Relaxed structures from a DFT study of the aqueous half-reaction [Ru(OH)(H2O)5]²⁺ + e⁻ ⇌ [Ru(OH)(H2O)5]⁺

They can include metastable forms and fragments. Learned potentials proposed many of the starting structures.

A dissolved species (11 H, 6 O and 1 Ru atoms, charge +2, doublet), relaxed in B3LYP-D4 in a continuum of water:
18
pbc="F F F"
Ru 0.076 -0.015 -0.09
O 0.055 1.983 0.563
O 0.1 -2.012 -0.747
O 0.843 0.445 -1.781
O 1.919 -0.216 0.812
O -0.755 -0.628 1.77
O -1.851 0.135 -0.806
H -0.655 2.185 1.197
H -0.04 2.639 -0.15
H 0.652 -2.138 -1.54
H 0.434 -2.65 -0.092
H 1.037 1.395 -1.861
H 2.523 -0.86 0.402
H 2.422 0.611 0.92
H -1.241 0.045 2.277
H -1.314 -1.423 1.761
H -2.09 -0.508 -1.498
H -2.115 1.012 -1.136

A dissolved species (11 H, 6 O and 1 Ru atoms, charge +2, doublet), relaxed in B3LYP-D4 in a continuum of water:
18
pbc="F F F"
Ru 0.091 0.094 -0.089
O 1.985 0.31 -0.246
O -0.277 0.996 -1.905
O -2.023 -0.05 0.118
O 0.123 -1.752 -1.094
O 0.244 -0.829 1.748
O 0.053 1.991 0.816
H 2.406 -0.426 -0.722
H 0.058 0.524 -2.689
H 0.009 1.922 -1.99
H -2.41 -0.942 0.116
H -2.427 0.425 0.864
H 0.936 -2.271 -0.96
H -0.608 -2.348 -0.852
H 0.661 -0.301 2.453
H 0.684 -1.698 1.753
H 0.943 2.322 1.03
H -0.449 2.032 1.649

A dissolved species (11 H, 6 O and 1 Ru atoms, charge +2, doublet), relaxed in B3LYP-D4 in a continuum of water:
18
pbc="F F F"
Ru -0.022 0.028 0.181
O -1.978 0.773 0.375
O 1.928 -0.725 -0.024
O -0.625 -1.87 0.707
O -0.437 -0.53 -1.828
O 0.562 1.888 -0.496
O 0.257 0.545 2.002
H 1.138 0.298 2.332
H 2.286 -0.644 -0.926
H 0.072 -2.444 1.073
H -2.673 0.113 0.205
H 1.337 1.907 -1.085
H -1.085 0.007 -2.314
H 0.323 -0.655 -2.422
H 2.586 -0.301 0.556
H -2.156 1.113 1.271
H -0.133 2.419 -0.924
H -1.382 -1.923 1.317

A dissolved species (11 H, 6 O and 1 Ru atoms, charge +2, doublet), relaxed in B3LYP-D4 in a continuum of water:
18
pbc="F F F"
Ru 0.203 0.055 0.103
O -1.198 0.439 1.621
O 1.593 -0.43 -1.395
O 1.668 0.772 1.102
O -1.368 -0.74 -1.085
O 0.513 -1.82 0.906
O -0.177 1.894 -0.757
H 1.318 -0.187 -2.297
H 0.797 -2.504 0.274
H -1.15 -1.484 -1.672
H -1.696 1.268 1.508
H -0.057 1.94 -1.723
H 1.377 1.194 1.928
H -1.045 2.29 -0.564
H -0.815 0.486 2.515
H 2.453 0.006 -1.257
H -0.227 -2.195 1.416
H -2.189 -0.982 -0.622

A dissolved species (11 H, 6 O and 1 Ru atoms, charge +2, doublet), relaxed in B3LYP-D4 in a continuum of water:
18
pbc="F F F"
Ru -0.067 0.08 -0.065
O -0.713 -0.766 -1.877
O -1.474 1.36 -0.277
O 1.312 1.27 -1.031
O -1.285 -1.256 0.928
O 1.484 -1.37 0.073
O 0.569 0.931 1.748
H 0.002 -0.967 -2.506
H 1.841 -1.549 0.96
H -0.148 1.32 2.281
H -2.027 -1.615 0.409
H -1.494 2.015 0.441
H 1.568 2.084 -0.562
H -1.657 -0.947 1.773
H -1.331 -0.186 -2.358
H 1.311 -2.235 -0.334
H 1.087 1.53 -1.942
H 1.021 0.303 2.339

A dissolved species (11 H, 6 O and 1 Ru atoms, charge +2, doublet), relaxed in B3LYP-D4 in a continuum of water:
18
pbc="F F F"
Ru 0.138 -0.081 -0.006
O 1.061 -0.927 -1.452
O -0.896 0.765 1.65
O 1.823 -0.025 1.18
O -0.244 -2.017 0.717
O 0.621 1.85 -0.679
O -1.65 -0.039 -1.03
H 2.546 0.543 0.856
H 0.731 1.925 -1.644
H -1.67 0.534 -1.818
H 1.467 -0.291 -2.066
H -0.083 -2.703 0.044
H -1.254 1.662 1.533
H -2.004 -0.904 -1.304
H -1.155 -2.166 1.028
H 2.219 -0.888 1.396
H -0.038 2.526 -0.442
H -1.612 0.233 2.038

A dissolved species (11 H, 6 O and 1 Ru atoms, charge +2, doublet), relaxed in B3LYP-D4 in a continuum of water:
18
pbc="F F F"
Ru 0.21 -0.012 0.084
O 0.725 0.845 -1.721
O 0.765 -1.92 -0.597
O -1.743 -0.295 -0.7
O -0.392 -0.891 1.851
O -0.399 1.858 0.824
O 1.994 0.185 0.742
H -0.599 -1.842 1.794
H -2.088 -1.204 -0.727
H 1.728 -2.064 -0.561
H 2.138 1.066 1.131
H -0.227 2.6 0.218
H 0.226 1.641 -1.979
H 0.031 2.105 1.662
H 0.506 -2.109 -1.516
H -2.451 0.261 -0.331
H -1.136 -0.468 2.314
H 0.714 0.245 -2.488

A dissolved species (11 H, 6 O and 1 Ru atoms, charge +2, doublet), relaxed in B3LYP-D4 in a continuum of water:
18
pbc="F F F"
Ru 0.166 -0.12 0.207
O -0.396 1.397 1.489
O 1.103 -1.022 1.608
O -0.803 0.901 -1.383
O 0.687 -1.585 -1.152
O -1.591 -1.164 0.696
O 1.934 0.937 -0.199
H -0.027 2.276 1.289
H -1.353 1.517 1.626
H 0.503 -1.608 2.1
H -1.765 1.025 -1.31
H -0.431 1.758 -1.652
H -0.051 -2.049 -1.588
H 1.298 -1.307 -1.857
H -1.836 -1.855 0.055
H -2.379 -0.601 0.786
H 2.665 0.676 0.39
H 2.274 0.822 -1.104

A dissolved species with 12 outer waters (35 H, 18 O and 1 Ru atoms, charge +2, doublet), relaxed in B3LYP-D4 in a continuum of water:
54
pbc="F F F"
Ru -0.377 -0.045 0.125
O -2.312 0.796 -0.132
O 1.536 -0.882 0.387
O -1.16 -1.77 0.881
O -0.461 -0.921 -1.773
O 0.406 1.648 -0.734
O -0.308 0.775 1.917
H 0.311 0.291 2.504
H 1.892 -1.151 -0.497
H -0.576 -2.233 1.556
H -2.945 0.175 -0.582
H 1.312 1.591 -1.146
H -1.031 -0.471 -2.464
H 0.442 -1.076 -2.149
H 2.188 -0.217 0.733
H -2.704 1.014 0.751
H -0.215 2.123 -1.344
H -2.073 -1.687 1.29
O -3.934 -0.814 -1.544
H -4.892 -0.677 -1.474
H -3.801 -1.766 -1.41
O -3.533 -1.497 2.042
H -3.458 -0.55 2.306
H -4.246 -1.519 1.385
O -1.686 2.63 -2.088
H -1.958 3.559 -2.141
H -2.175 2.234 -1.334
O 1.456 2.837 2.104
H 1.295 3.528 1.443
H 0.715 2.187 1.985
O -2.832 1.116 2.491
H -3.078 1.917 2.976
H -1.831 1.061 2.479
O 0.339 -2.898 2.74
H 0.978 -3.535 2.384
H 0.88 -2.138 3.063
O 2.159 -1.19 -2.219
H 2.741 -1.824 -2.704
H 2.586 -0.307 -2.243
O -2.142 0.233 -3.473
H -2.919 -0.094 -2.973
H -2.053 1.17 -3.195
O 3.255 1.065 1.119
H 2.699 1.777 1.535
H 4.047 0.969 1.669
O 1.598 -0.58 3.531
H 1.713 -0.377 4.473
H 2.433 -0.324 3.108
O 2.924 1.39 -1.579
H 3.271 1.34 -0.657
H 3.373 2.138 -2.002
O 3.692 -3.037 -3.539
H 4.556 -3.195 -3.126
H 3.902 -2.791 -4.455

A dissolved species (11 H, 6 O and 1 Ru atoms, charge +1, singlet), relaxed in B3LYP-D4 in a continuum of water:
18
pbc="F F F"
Ru 0.09 -0.023 -0.004
O -0.502 1.7 1.131
O 0.851 -0.935 1.684
O 0.702 -1.766 -1.099
O 2.036 0.834 -0.302
O -1.859 -0.872 0.305
O -0.621 0.933 -1.871
H 2.473 0.543 -1.12
H -2.512 -0.226 0.623
H -0.008 2.506 0.903
H -0.01 -2.198 -1.599
H -0.824 1.877 -1.774
H 0.154 -1.033 2.35
H 1.018 -2.442 -0.475
H 2.64 0.57 0.413
H -0.335 1.567 2.08
H -1.856 -1.575 0.976
H -1.437 0.54 -2.219

A dissolved species (11 H, 6 O and 1 Ru atoms, charge +1, singlet), relaxed in B3LYP-D4 in a continuum of water:
18
pbc="F F F"
Ru -0.008 0.071 -0.006
O -0.656 1.76 1.155
O -1.262 0.692 -1.636
O -1.684 -1.15 0.768
O 1.293 -0.519 1.594
O 1.533 1.271 -0.68
O 0.62 -1.608 -1.186
H 1.58 -1.626 -1.335
H 1.457 -1.475 1.647
H 1.825 0.975 -1.554
H -0.592 1.632 2.115
H -1.736 -1.173 1.738
H -0.888 1.463 -2.094
H -0.1 2.536 0.969
H -2.154 0.968 -1.367
H 2.169 -0.122 1.444
H -1.627 -2.083 0.504
H 0.229 -1.612 -2.077

A dissolved species (11 H, 6 O and 1 Ru atoms, charge +1, singlet), relaxed in B3LYP-D4 in a continuum of water:
18
pbc="F F F"
Ru 0.088 -0.019 0.073
O 0.316 1.879 -1.041
O -1.787 -0.398 -0.902
O -0.12 -1.733 1.209
O 1.08 -1.09 -1.506
O -0.843 1.046 1.687
O 1.999 0.292 1.006
H 1.999 1.026 1.643
H 1.354 -1.981 -1.23
H -0.307 -2.489 0.634
H 1.21 2.014 -1.395
H -2.219 -1.188 -0.533
H -1.539 1.665 1.412
H -1.279 0.434 2.304
H -2.439 0.314 -0.797
H 2.247 -0.49 1.528
H -0.268 1.954 -1.813
H 0.51 -1.236 -2.28

A dissolved species (11 H, 6 O and 1 Ru atoms, charge +1, singlet), relaxed in B3LYP-D4 in a continuum of water:
18
pbc="F F F"
Ru 0.063 -0.042 -0.008
O 0.889 -0.812 -1.835
O -1.726 -1.175 -0.363
O -0.665 0.725 1.859
O 0.797 -1.746 0.907
O 1.871 1.077 0.311
O -0.775 1.745 -1.005
H 1.336 -1.657 -1.653
H 1.323 -1.505 1.683
H -2.539 -0.754 -0.038
H -1.287 1.55 -1.806
H -0.919 0.022 2.48
H 2.676 0.551 0.171
H -1.453 1.287 1.776
H -0.087 2.366 -1.296
H 0.224 -1.023 -2.511
H -1.676 -2.024 0.11
H 1.947 1.412 1.22

A dissolved species with 12 outer waters (35 H, 18 O and 1 Ru atoms, charge +1, singlet), relaxed in B3LYP-D4 in a continuum of water:
54
pbc="F F F"
Ru 0.283 -0.441 -0.211
O 0.489 1.493 -1.215
O -1.542 -0.858 -1.288
O 0.133 -2.308 0.788
O 1.396 -1.372 -1.808
O -0.844 0.481 1.385
O 2.121 0.009 0.844
H 1.952 0.671 1.557
H 2.215 -1.848 -1.514
H -0.098 -2.997 0.149
H 1.236 1.439 -1.867
H -2.289 -1.178 -0.71
H -1.491 1.171 1.079
H -1.345 -0.214 1.879
H -1.866 -0.018 -1.695
H 2.432 -0.817 1.292
H -0.327 1.677 -1.733
H 0.825 -2.031 -2.274
O 3.705 -2.457 -0.886
H 4.039 -3.295 -1.241
H 3.421 -2.642 0.044
O -1.829 -1.828 2.339
H -1.777 -2.239 3.214
H -1.023 -2.149 1.787
O 0.31 3.649 0.541
H 0.651 3.259 1.371
H 0.493 2.948 -0.124
O -4.269 3.729 1.944
H -4.767 3.075 2.459
H -4.94 4.173 1.401
O 4.326 0.336 -0.836
H 4.377 -0.629 -0.989
H 3.587 0.395 -0.191
O 1.15 1.855 2.591
H 0.315 1.368 2.386
H 1.249 1.838 3.555
O -3.543 -1.772 0.257
H -3.07 -1.834 1.124
H -4.224 -1.094 0.386
O 2.557 -2.543 1.558
H 1.56 -2.579 1.317
H 2.677 -2.992 2.406
O -2.254 2.578 0.464
H -2.975 3.003 0.987
H -1.451 3.143 0.559
O -0.589 -2.888 -2.855
H -1.121 -2.186 -2.411
H -0.765 -2.786 -3.802
O -2.097 1.677 -2.065
H -2.6 2.12 -2.763
H -2.34 2.107 -1.205
O 2.532 0.918 -2.9
H 3.277 0.855 -2.256
H 2.132 0.025 -2.821
